Relaxed structures: Pbam Y4C5(010) on Fd-3m C(111)

2 cells of Y4C5(010) on 9 of C(111), with [001] along [10-1]; the film is strained by +3.1% and −0.4% in the plane and −0.3% along its normal. The learned potential PET-MAD placed the film on the substrate, for up to three pairs of terminations. DFT then relaxed up to 6 Å on each side of the interface, with the rest of the substrate held and the rest of the film rigid, and the same atoms of each slab alone.

The strained slab of Pbam Y4C5(010) alone (20 C and 16 Y atoms), relaxed in r2SCAN+rVV10:
36
Lattice="7.5494 0 0 -3.7747 6.5379 0 0 0 24" pbc="T T F"
C -0.595 1.564 6.778
C 3.143 1.564 6.778
Y 1.27 3.045 7.152
Y 5.044 3.027 7.215
C -0.61 4.561 7.796
C 3.147 4.562 7.793
C -0.64 1.297 8.041
C 3.163 1.298 8.042
Y -2.511 6.29 8.55
Y 1.264 6.267 8.58
C -0.625 4.264 9.069
C 3.154 4.266 9.068
Y -0.625 2.008 10.408
Y 3.148 2.008 10.408
C 1.262 0.381 10.847
C 5.037 0.38 10.861
Y -0.629 5.341 11.414
Y 3.153 5.341 11.413
C -0.629 3.001 12.759
C 3.146 3.001 12.759
Y 1.263 1.085 13.225
Y 5.037 1.085 13.225
C -0.626 6.021 13.687
C 3.149 6.021 13.687
C -0.622 2.697 14.055
C 3.153 2.697 14.055
Y -2.509 4.357 14.409
Y 1.265 4.357 14.409
C -0.62 6.175 15.016
C 3.155 6.175 15.016
Y -0.629 2.062 16.329
Y 3.145 2.062 16.329
C 1.265 3.719 16.715
C 5.04 3.719 16.715
Y -0.618 5.194 17.205
Y 3.156 5.194 17.205

The interface (146 C, 9 H and 16 Y atoms), relaxed in r2SCAN+rVV10:
171
Lattice="7.5494 0 0 -3.7747 6.5379 0 0 0 40.32" pbc="T T F"
H 1.26 0.726 7.191
H 3.776 0.726 7.191
H 6.293 0.726 7.191
H 0.002 2.905 7.191
H 2.518 2.905 7.191
H 5.035 2.905 7.191
H -1.257 5.085 7.191
H 1.26 5.085 7.191
H 3.776 5.085 7.191
C 1.259 0.726 8.291
C 3.775 0.726 8.291
C 6.292 0.726 8.291
C 0 2.905 8.291
C 2.517 2.905 8.291
C 5.033 2.905 8.291
C -1.258 5.085 8.291
C 1.259 5.085 8.291
C 3.775 5.085 8.291
C 0.001 1.452 8.775
C 2.517 1.452 8.775
C 5.034 1.452 8.775
C -1.258 3.631 8.775
C 1.259 3.631 8.775
C 3.775 3.631 8.775
C -2.516 5.811 8.775
C 0.001 5.811 8.775
C 2.517 5.811 8.775
C 0 1.452 10.317
C 2.517 1.452 10.317
C 5.033 1.452 10.317
C -1.258 3.632 10.317
C 1.258 3.632 10.317
C 3.775 3.632 10.317
C -2.516 5.811 10.317
C 0 5.811 10.317
C 2.517 5.811 10.317
C 0 0 10.829
C 2.517 0 10.829
C 5.033 0 10.829
C -1.258 2.179 10.829
C 1.259 2.179 10.829
C 3.775 2.179 10.829
C -2.516 4.358 10.829
C 0 4.358 10.829
C 2.517 4.358 10.829
C 0 0 12.367
C 2.517 0 12.367
C 5.033 0 12.367
C -1.258 2.179 12.367
C 1.258 2.179 12.367
C 3.775 2.179 12.367
C -2.517 4.359 12.367
C 0 4.359 12.367
C 2.516 4.359 12.367
C 1.258 0.726 12.881
C 3.775 0.726 12.881
C 6.291 0.726 12.881
C 0 2.906 12.881
C 2.516 2.906 12.881
C 5.033 2.906 12.881
C -1.258 5.085 12.881
C 1.258 5.085 12.881
C 3.775 5.085 12.881
C 1.258 0.726 14.422
C 3.775 0.726 14.422
C 6.291 0.726 14.422
C 0 2.906 14.422
C 2.516 2.906 14.422
C 5.033 2.906 14.422
C -1.258 5.085 14.422
C 1.258 5.085 14.422
C 3.775 5.085 14.422
C 0 1.453 14.935
C 2.517 1.453 14.935
C 5.033 1.453 14.935
C -1.258 3.632 14.935
C 1.258 3.632 14.935
C 3.775 3.632 14.935
C -2.517 5.811 14.935
C 0 5.811 14.935
C 2.517 5.811 14.935
C 0 1.453 16.476
C 2.517 1.453 16.476
C 5.033 1.453 16.476
C -1.258 3.632 16.476
C 1.258 3.632 16.476
C 3.775 3.632 16.476
C -2.517 5.811 16.476
C 0 5.811 16.476
C 2.517 5.811 16.476
C 0 0 16.99
C 2.517 0 16.99
C 5.033 0 16.99
C -1.258 2.179 16.99
C 1.258 2.179 16.99
C 3.775 2.179 16.99
C -2.517 4.359 16.99
C 0 4.359 16.99
C 2.516 4.359 16.99
C -1.26 2.187 18.527
C 1.266 2.182 18.541
C 3.773 2.186 18.536
C -2.517 4.363 18.543
C 0.002 4.36 18.547
C -1.254 6.532 18.532
C 1.256 6.527 18.538
C 3.772 6.529 18.535
C 2.514 4.365 18.552
C 1.256 0.712 19.003
C 3.779 0.722 19.014
C 6.285 0.727 19.01
C 0.005 2.909 19.024
C 5.03 2.913 19.032
C -1.256 5.081 19.04
C 2.524 2.932 19.06
C 1.256 5.076 19.085
C 3.773 5.074 19.076
C 1.254 0.707 20.606
C 3.764 0.716 20.581
C 6.282 0.714 20.572
C 0.007 2.903 20.599
C 5.045 2.91 20.592
C 2.512 2.913 20.654
C -1.258 5.091 20.659
C 1.255 5.106 20.711
C 3.791 5.099 20.691
C 0.015 1.438 20.914
C 2.485 1.447 20.896
C 5.01 1.454 21.012
C -1.248 3.621 21.042
C -2.507 5.823 21.14
C -0.014 5.837 21.142
C 1.234 3.603 21.235
C 3.842 3.619 21.208
C 2.525 5.851 21.156
Y 6.479 1.784 22.814
Y 3.11 1.558 22.926
C 1.054 3.347 22.873
C 4.382 3.502 22.962
Y -1.16 4.977 23.285
Y 2.701 5.068 23.482
C 2.663 0.58 25.026
C 6.446 0.719 25.004
Y 0.837 2.849 25.206
Y 4.57 2.896 25.382
C -1.068 4.406 25.722
C 2.657 4.383 25.841
C 2.666 1.202 26.187
C 6.452 1.219 26.227
Y 0.792 6.085 26.627
Y -3.001 6.107 26.67
C -1.102 4.315 27.053
C 2.682 4.329 27.169
Y -1.107 1.939 28.474
Y 2.668 1.939 28.474
C 0.787 0.386 29.019
C 4.561 0.386 29.019
Y -1.101 5.272 29.433
Y 2.673 5.272 29.433
C -1.085 3.174 30.778
C 2.69 3.174 30.778
Y 0.79 0.868 31.41
Y 4.565 0.868 31.41
C -1.102 5.761 31.802
C 2.673 5.761 31.802
C -1.099 2.484 31.905
C 2.675 2.484 31.905
Y 0.792 4.127 32.465
Y 4.566 4.127 32.465
C -1.082 5.604 33.085
C 2.692 5.604 33.085

The strained slab of Pbam Y4C5(010) alone (20 C and 16 Y atoms), relaxed in r2SCAN+rVV10:
36
Lattice="7.5494 0 0 -3.7747 6.5379 0 0 0 24" pbc="T T F"
Y -1.121 2.332 6.765
Y 2.654 2.332 6.765
C 0.77 3.769 7.24
C 4.545 3.769 7.24
Y -1.111 5.356 7.698
Y 2.664 5.356 7.698
C 2.658 1.314 8.953
C 6.433 1.314 8.953
Y 0.772 3.048 9.564
Y 4.547 3.048 9.564
C -1.114 4.726 9.982
C 2.661 4.726 9.982
C 2.659 1.358 10.291
C 6.434 1.358 10.291
Y -3.002 6.343 10.75
Y 0.773 6.343 10.75
C -1.115 4.225 11.208
C 2.66 4.225 11.208
Y -1.118 1.993 12.591
Y 2.657 1.993 12.591
C 0.776 0.44 13.136
C 4.551 0.44 13.136
Y -1.112 5.326 13.55
Y 2.662 5.326 13.55
C -1.095 3.228 14.894
C 2.679 3.228 14.894
Y 0.779 0.922 15.526
Y 4.554 0.922 15.526
C -1.113 5.814 15.919
C 2.662 5.814 15.919
C -1.11 2.538 16.022
C 2.665 2.538 16.022
Y 0.781 4.181 16.581
Y 4.556 4.181 16.581
C -1.093 5.659 17.201
C 2.682 5.659 17.201
